Relaxed structures from a DFT study of SiH4 adsorbed on Si(111), with one F on each top Si atom

They can include metastable forms and reference structures, such as a clean host or a free molecule. Learned potentials proposed many of the starting structures, and made any amorphous part.

A slab (F9H13Si55), relaxed in r2SCAN+rVV10 with the first 27 atoms held:
77
Lattice="11.531 0 0 -5.7655 9.9862 0 0 0 27" pbc="T T F"
H 1.922 1.11 5
H 5.766 1.11 5
H 9.609 1.11 5
H 0 4.438 5
H 3.844 4.438 5
H 7.687 4.438 5
H -1.922 7.767 5
H 1.922 7.767 5
H 5.766 7.767 5
Si 1.922 1.11 6.495
Si 5.766 1.11 6.495
Si 9.609 1.11 6.495
Si 0 4.438 6.495
Si 3.844 4.438 6.495
Si 7.687 4.438 6.495
Si -1.922 7.767 6.495
Si 1.922 7.767 6.495
Si 5.766 7.767 6.495
Si 0 0 7.28
Si 3.844 0 7.28
Si 7.687 0 7.28
Si -1.922 3.329 7.28
Si 1.922 3.329 7.28
Si 5.766 3.329 7.28
Si -3.844 6.657 7.28
Si 0 6.657 7.28
Si 3.844 6.657 7.28
Si 0.001 0 9.628
Si 3.844 0 9.628
Si 7.688 0.001 9.628
Si -1.922 3.328 9.628
Si 1.923 3.328 9.628
Si 5.766 3.33 9.631
Si 0 6.658 9.624
Si 3.847 6.656 9.63
Si 7.685 6.656 9.63
Si 0.001 2.219 10.414
Si 3.846 2.218 10.415
Si 7.688 2.219 10.417
Si -1.92 5.548 10.407
Si 1.922 5.548 10.406
Si 5.766 5.546 10.429
Si -3.842 8.876 10.413
Si 0.001 8.875 10.411
Si 3.845 8.876 10.413
Si 0.001 2.219 12.769
Si 3.845 2.217 12.771
Si 7.688 2.219 12.774
Si 5.767 5.546 12.792
Si -1.918 5.55 12.759
Si 1.919 5.55 12.758
Si -3.842 8.876 12.767
Si 0.001 8.875 12.764
Si 3.844 8.877 12.767
Si 1.923 1.108 13.527
Si 5.767 1.105 13.527
Si 9.611 1.109 13.528
Si 0.001 4.439 13.522
Si 3.832 4.437 13.524
Si 7.701 4.439 13.53
Si -1.92 7.766 13.523
Si 1.923 7.766 13.523
Si 5.767 7.773 13.531
F 1.923 1.106 15.129
F 5.766 1.082 15.129
F 9.613 1.106 15.13
F 0.003 4.445 15.124
F 3.78 4.434 15.127
F 7.752 4.443 15.132
F -1.919 7.762 15.125
F 1.924 7.76 15.126
F 5.769 7.797 15.133
H 5.783 3.238 16.922
H 5.719 5.657 17.009
Si 5.491 4.411 17.779
H 4.081 4.356 18.227
H 6.389 4.393 18.957

A slab (F9H13Si55), relaxed in r2SCAN+rVV10 with the first 27 atoms held:
77
Lattice="11.531 0 0 -5.7655 9.9862 0 0 0 27" pbc="T T F"
H 1.922 1.11 5
H 5.766 1.11 5
H 9.609 1.11 5
H 0 4.438 5
H 3.844 4.438 5
H 7.687 4.438 5
H -1.922 7.767 5
H 1.922 7.767 5
H 5.766 7.767 5
Si 1.922 1.11 6.495
Si 5.766 1.11 6.495
Si 9.609 1.11 6.495
Si 0 4.438 6.495
Si 3.844 4.438 6.495
Si 7.687 4.438 6.495
Si -1.922 7.767 6.495
Si 1.922 7.767 6.495
Si 5.766 7.767 6.495
Si 0 0 7.28
Si 3.844 0 7.28
Si 7.687 0 7.28
Si -1.922 3.329 7.28
Si 1.922 3.329 7.28
Si 5.766 3.329 7.28
Si -3.844 6.657 7.28
Si 0 6.657 7.28
Si 3.844 6.657 7.28
Si 0.001 -0.001 9.627
Si 3.844 0 9.627
Si 7.688 0 9.628
Si -1.921 3.328 9.628
Si 1.922 3.331 9.63
Si 5.766 3.328 9.628
Si -3.843 6.658 9.626
Si 0.003 6.656 9.63
Si 3.841 6.656 9.63
Si 0.002 2.218 10.412
Si 3.844 2.219 10.413
Si 7.689 2.218 10.415
Si -1.921 5.548 10.41
Si 1.922 5.547 10.429
Si 5.767 5.548 10.408
Si -3.842 8.876 10.413
Si 0.001 8.876 10.412
Si 3.845 8.876 10.412
Si 0.001 2.217 12.766
Si 3.844 2.218 12.768
Si 7.688 2.219 12.77
Si -1.923 5.549 12.762
Si 1.921 5.547 12.793
Si 5.77 5.549 12.76
Si -3.842 8.876 12.768
Si 0 8.877 12.766
Si 3.845 8.876 12.766
Si 1.923 1.108 13.525
Si 5.767 1.109 13.526
Si 9.611 1.108 13.526
Si -0.009 4.433 13.529
Si 3.856 4.436 13.524
Si 7.689 4.439 13.523
Si -1.92 7.766 13.525
Si 1.923 7.774 13.53
Si 5.767 7.766 13.524
F 1.922 1.102 15.128
F 5.765 1.107 15.129
F 9.614 1.107 15.128
F -0.053 4.418 15.131
F 3.9 4.43 15.128
F 7.688 4.444 15.126
F -1.917 7.762 15.127
F 1.925 7.807 15.132
F 5.765 7.761 15.126
H 1.863 5.667 16.901
H 2.029 3.266 17.16
Si 2.224 4.572 17.832
H 3.641 4.715 18.238
H 1.357 4.642 19.032
